Relaxed structures: ScSCl

In ScSCl, a fraction x of the S atoms was replaced by Se. Every composition used one cell of 12 atoms with 4 of these sites, and the atoms and the lattice relaxed.

ScSCl (Pmmn), relaxed in rVV10 (our DFT code):
{"group": "Pmmn", "origin": 2, "cell": {"a": 3.705, "b": 5.127, "c": 7.33}, "sites": [["Cl", "2b", 0.25, 0.75, 0.376], ["S", "2b", 0.25, 0.75, 0.895], ["Sc", "2a", 0.25, 0.25, 0.8569]]}

ScSCl (Pmmn), relaxed in r2SCAN+D3(BJ) (our DFT code):
{"group": "Pmmn", "origin": 2, "cell": {"a": 3.673, "b": 5.088, "c": 7.363}, "sites": [["Cl", "2b", 0.25, 0.75, 0.371], ["S", "2b", 0.25, 0.75, 0.8966], ["Sc", "2a", 0.25, 0.25, 0.8588]]}

ScSCl (Pmmn), relaxed in LDA (VASP):
{"group": "Pmmn", "origin": 2, "cell": {"a": 3.604, "b": 5.019, "c": 7.162}, "sites": [["Cl", "2b", 0.25, 0.75, 0.3754], ["S", "2b", 0.25, 0.75, 0.8911], ["Sc", "2a", 0.25, 0.25, 0.8592]]}

ScSCl (Pmmn), relaxed in r2SCAN+rVV10 (our DFT code):
{"group": "Pmmn", "origin": 2, "cell": {"a": 3.676, "b": 5.093, "c": 7.366}, "sites": [["Cl", "2b", 0.25, 0.75, 0.371], ["S", "2b", 0.25, 0.75, 0.8963], ["Sc", "2a", 0.25, 0.25, 0.859]]}

Sc4SeS3Cl4 (Fmm2), relaxed in rVV10 (our DFT code):
{"group": "Fmm2", "cell": {"a": 7.439, "b": 10.398, "c": 14.675}, "sites": [["Cl", "4a", 0, 0, 0.4386], ["Cl", "4a", 0, 0, 0.938], ["Cl", "8b", 0.25, 0.25, 0.0625], ["S", "4a", 0, 0, 0.1989], ["S", "8b", 0.25, 0.25, 0.303], ["Sc", "8c", 0, 0.244, 0.1792], ["Sc", "8d", 0.2491, 0, 0.323], ["Se", "4a", 0, 0, 0.689]]}

Sc4SeS3Cl4 (Fmm2), relaxed in r2SCAN+D3(BJ) (our DFT code):
{"group": "Fmm2", "cell": {"a": 7.376, "b": 10.31, "c": 14.729}, "sites": [["Cl", "4a", 0, 0, 0.4362], ["Cl", "4a", 0, 0, 0.9355], ["Cl", "8b", 0.25, 0.25, 0.0649], ["S", "4a", 0, 0, 0.1996], ["S", "8b", 0.25, 0.25, 0.3022], ["Sc", "8c", 0, 0.2445, 0.18], ["Sc", "8d", 0.2491, 0, 0.322], ["Se", "4a", 0, 0, 0.6904]]}

Sc4SeS3Cl4 (Fmm2), relaxed in r2SCAN+rVV10 (our DFT code):
{"group": "Fmm2", "cell": {"a": 7.38, "b": 10.321, "c": 14.738}, "sites": [["Cl", "4a", 0, 0, 0.4362], ["Cl", "4a", 0, 0, 0.9355], ["Cl", "8b", 0.25, 0.25, 0.0649], ["S", "4a", 0, 0, 0.1995], ["S", "8b", 0.25, 0.25, 0.3023], ["Sc", "8c", 0, 0.2445, 0.1801], ["Sc", "8d", 0.2491, 0, 0.3219], ["Se", "4a", 0, 0, 0.6903]]}

Sc2SeSCl2 (Pmm2), relaxed in HSE06+D3 (VASP):
{"group": "Pmm2", "cell": {"a": 3.711, "b": 5.235, "c": 7.57}, "sites": [["Cl", "1a", 0, 0, 0.3596], ["Cl", "1d", 0.5, 0.5, 0.637], ["S", "1a", 0, 0, 0.8989], ["Sc", "1b", 0, 0.5, 0.8566], ["Sc", "1c", 0.5, 0, 0.1356], ["Se", "1d", 0.5, 0.5, 0.1122]]}

Sc2SeSCl2 (Pmm2), relaxed in rVV10 (our DFT code):
{"group": "Pmm2", "cell": {"a": 3.735, "b": 5.279, "c": 7.336}, "sites": [["Cl", "1b", 0, 0.5, 0.6233], ["Cl", "1c", 0.5, 0, 0.3734], ["S", "1c", 0.5, 0, 0.8922], ["Sc", "1a", 0, 0, 0.1393], ["Sc", "1d", 0.5, 0.5, 0.8516], ["Se", "1b", 0, 0.5, 0.1203]]}

Sc2SeSCl2 (Pmm2), relaxed in r2SCAN+D3(BJ) (our DFT code):
{"group": "Pmm2", "cell": {"a": 3.703, "b": 5.229, "c": 7.361}, "sites": [["Cl", "1a", 0, 0, 0.3688], ["Cl", "1d", 0.5, 0.5, 0.6279], ["S", "1a", 0, 0, 0.894], ["Sc", "1b", 0, 0.5, 0.8539], ["Sc", "1c", 0.5, 0, 0.138], ["Se", "1d", 0.5, 0.5, 0.1174]]}

Sc2SeSCl2 (Pmm2), relaxed in LDA (VASP):
{"group": "Pmm2", "cell": {"a": 3.633, "b": 5.154, "c": 7.173}, "sites": [["Cl", "1a", 0, 0, 0.3718], ["Cl", "1d", 0.5, 0.5, 0.6245], ["S", "1a", 0, 0, 0.8882], ["Sc", "1b", 0, 0.5, 0.8545], ["Sc", "1c", 0.5, 0, 0.1368], ["Se", "1d", 0.5, 0.5, 0.1242]]}

Sc2SeSCl2 (Pmm2), relaxed in r2SCAN+rVV10 (our DFT code):
{"group": "Pmm2", "cell": {"a": 3.705, "b": 5.234, "c": 7.367}, "sites": [["Cl", "1a", 0, 0, 0.3687], ["Cl", "1d", 0.5, 0.5, 0.628], ["S", "1a", 0, 0, 0.8938], ["Sc", "1b", 0, 0.5, 0.8541], ["Sc", "1c", 0.5, 0, 0.1378], ["Se", "1d", 0.5, 0.5, 0.1176]]}

Sc4Se3SCl4 (Fmm2), relaxed in rVV10 (our DFT code):
{"group": "Fmm2", "cell": {"a": 7.508, "b": 10.675, "c": 14.715}, "sites": [["Cl", "4a", 0, 0, 0.0633], ["Cl", "4a", 0, 0, 0.5627], ["Cl", "8b", 0.25, 0.25, 0.4379], ["S", "4a", 0, 0, 0.8022], ["Sc", "8c", 0, 0.2433, 0.824], ["Sc", "8d", 0.249, 0, 0.6783], ["Se", "4a", 0, 0, 0.3116], ["Se", "8b", 0.25, 0.25, 0.19]]}

Sc4Se3SCl4 (Fmm2), relaxed in r2SCAN+rVV10 (our DFT code):
{"group": "Fmm2", "cell": {"a": 7.446, "b": 10.576, "c": 14.771}, "sites": [["Cl", "4a", 0, 0, 0.0656], ["Cl", "4a", 0, 0, 0.5649], ["Cl", "8b", 0.25, 0.25, 0.4355], ["S", "4a", 0, 0, 0.8015], ["Sc", "8c", 0, 0.244, 0.8228], ["Sc", "8d", 0.2489, 0, 0.6793], ["Se", "4a", 0, 0, 0.3103], ["Se", "8b", 0.25, 0.25, 0.1913]]}

ScSeCl (Pmmn), relaxed in LDA (VASP):
{"group": "Pmmn", "origin": 2, "cell": {"a": 3.669, "b": 5.266, "c": 7.209}, "sites": [["Cl", "2b", 0.25, 0.75, 0.3721], ["Sc", "2a", 0.25, 0.25, 0.8567], ["Se", "2b", 0.25, 0.75, 0.8753]]}

ScSeCl (Pmmn), relaxed in r2SCAN+rVV10 (our DFT code):
{"group": "Pmmn", "origin": 2, "cell": {"a": 3.742, "b": 5.349, "c": 7.398}, "sites": [["Cl", "2b", 0.25, 0.75, 0.3697], ["Sc", "2a", 0.25, 0.25, 0.8555], ["Se", "2b", 0.25, 0.75, 0.882]]}
